Relaxed crystal structures

SmRhZn (Pnma), relaxed in r2SCAN:
{"group": "Pnma", "cell": {"a": 7, "b": 4.082, "c": 8.12}, "sites": [["Sm", "4c", 0.0362, 0.25, 0.1871], ["Rh", "4c", 0.2608, 0.25, 0.8803], ["Zn", "4c", 0.139, 0.25, 0.5638]]}

SmRhIn5 (P4/mmm), relaxed in r2SCAN:
{"group": "P4/mmm", "cell": {"a": 4.641, "c": 7.528}, "sites": [["Sm", "1a", 0, 0, 0], ["Rh", "1b", 0, 0, 0.5], ["In", "1c", 0.5, 0.5, 0], ["In", "4i", 0, 0.5, 0.3042]]}

SmZn3As3 (P63/mmc), relaxed in r2SCAN:
{"group": "P6_3/mmc", "cell": {"a": 4.138, "c": 20.505}, "sites": [["Sm", "2a", 0, 0, 0], ["Zn", "4f", "1/3", "2/3", 0.1288], ["Zn", "2d", "1/3", "2/3", 0.75], ["As", "4f", "1/3", "2/3", 0.5861], ["As", "2c", "1/3", "2/3", 0.25]]}

SmRh2Ga7 (I4/mmm), relaxed in r2SCAN:
{"group": "I4/mmm", "cell": {"a": 4.267, "c": 19.828}, "sites": [["Sm", "2a", 0, 0, 0], ["Ga", "2b", 0, 0, 0.5], ["Ga", "8g", 0, 0.5, 0.1107], ["Ga", "4d", 0, 0.5, 0.25], ["Rh", "4e", 0, 0, 0.1738]]}

SmZnSb2 (P4/nmm), relaxed in r2SCAN:
{"group": "P4/nmm", "origin": 2, "cell": {"a": 4.433, "c": 10.288}, "sites": [["Sm", "2c", 0.25, 0.25, 0.2263], ["Zn", "2b", 0.75, 0.25, 0.5], ["Sb", "2a", 0.75, 0.25, 0], ["Sb", "2c", 0.25, 0.25, 0.6617]]}

Sm2ZnSb4 (P-4m2), relaxed in r2SCAN:
{"group": "P-4m2", "cell": {"a": 4.336, "c": 10.1}, "sites": [["Sm", "2g", 0, 0.5, 0.2487], ["Sb", "2g", 0, 0.5, 0.652], ["Sb", "1a", 0, 0, 0], ["Sb", "1b", 0.5, 0.5, 0], ["Zn", "1d", 0, 0, 0.5]]}

Li11Sm2Rh3 (P4/mmm), relaxed in r2SCAN:
{"group": "P4/mmm", "cell": {"a": 3.392, "c": 27.135}, "sites": [["Rh", "1a", 0, 0, 0], ["Sm", "2h", 0.5, 0.5, 0.0666], ["Rh", "2g", 0, 0, 0.1284], ["Li", "2h", 0.5, 0.5, 0.1745], ["Li", "2g", 0, 0, 0.229], ["Li", "2h", 0.5, 0.5, 0.3], ["Li", "2g", 0, 0, 0.366], ["Li", "2h", 0.5, 0.5, 0.4335], ["Li", "1b", 0, 0, 0.5]]}

Sm2Mg11Zn3 (P4/mmm), relaxed in r2SCAN:
{"group": "P4/mmm", "cell": {"a": 3.512, "c": 28.579}, "sites": [["Zn", "1a", 0, 0, 0], ["Sm", "2h", 0.5, 0.5, 0.0659], ["Zn", "2g", 0, 0, 0.135], ["Mg", "2h", 0.5, 0.5, 0.1842], ["Mg", "2g", 0, 0, 0.2487], ["Mg", "2h", 0.5, 0.5, 0.3117], ["Mg", "2g", 0, 0, 0.3745], ["Mg", "2h", 0.5, 0.5, 0.4371], ["Mg", "1b", 0, 0, 0.5]]}

Li6SmRh (P4mm), relaxed in r2SCAN:
{"group": "P4mm", "cell": {"a": 3.423, "c": 28.484}, "sites": [["Rh", "1a", 0, 0, 0], ["Sm", "1b", 0.5, 0.5, 0.0569], ["Rh", "1a", 0, 0, 0.124], ["Sm", "1b", 0.5, 0.5, 0.1801], ["Li", "1a", 0, 0, 0.2727], ["Li", "1b", 0.5, 0.5, 0.333], ["Li", "1a", 0, 0, 0.3967], ["Li", "1b", 0.5, 0.5, 0.4595], ["Li", "1a", 0, 0, 0.5222], ["Li", "1b", 0.5, 0.5, 0.5848], ["Li", "1a", 0, 0, 0.6472], ["Li", "1b", 0.5, 0.5, 0.7103], ["Li", "1a", 0, 0, 0.7733], ["Li", "1b", 0.5, 0.5, 0.8361], ["Li", "1a", 0, 0, 0.9038], ["Li", "1b", 0.5, 0.5, 0.9549]]}

K4SmZn3 (P-3m1), relaxed in r2SCAN:
{"group": "P-3m1", "cell": {"a": 4.539, "c": 39.818}, "sites": [["Zn", "2d", "1/3", "2/3", 0], ["Sm", "2c", 0, 0, 0.0447], ["Zn", "2d", "1/3", "2/3", 0.0851], ["Zn", "2d", "1/3", "2/3", 0.9149], ["K", "2c", 0, 0, 0.1466], ["K", "2d", "1/3", "2/3", 0.2505], ["K", "2c", 0, 0, 0.3498], ["K", "2d", "1/3", "2/3", 0.4504]]}

Cs7Sm2Zn7 (P-3m1), relaxed in r2SCAN:
{"group": "P-3m1", "cell": {"a": 5.34, "c": 38.768}, "sites": [["Zn", "1a", 0, 0, 0], ["Sm", "2d", "1/3", "2/3", 0.0232], ["Zn", "6i", 0.8323, 0.1677, 0.0601], ["Cs", "2d", "1/3", "2/3", 0.1333], ["Cs", "2c", 0, 0, 0.2607], ["Cs", "2d", "1/3", "2/3", 0.3807], ["Cs", "1b", 0, 0, 0.5]]}

SmZn2 (Fd-3m), relaxed in r2SCAN:
{"group": "Fd-3m", "origin": 2, "cell": {"a": 7.748}, "sites": [["Sm", "8a", 0.125, 0.125, 0.125], ["Zn", "16d", 0.5, 0.5, 0.5]]}
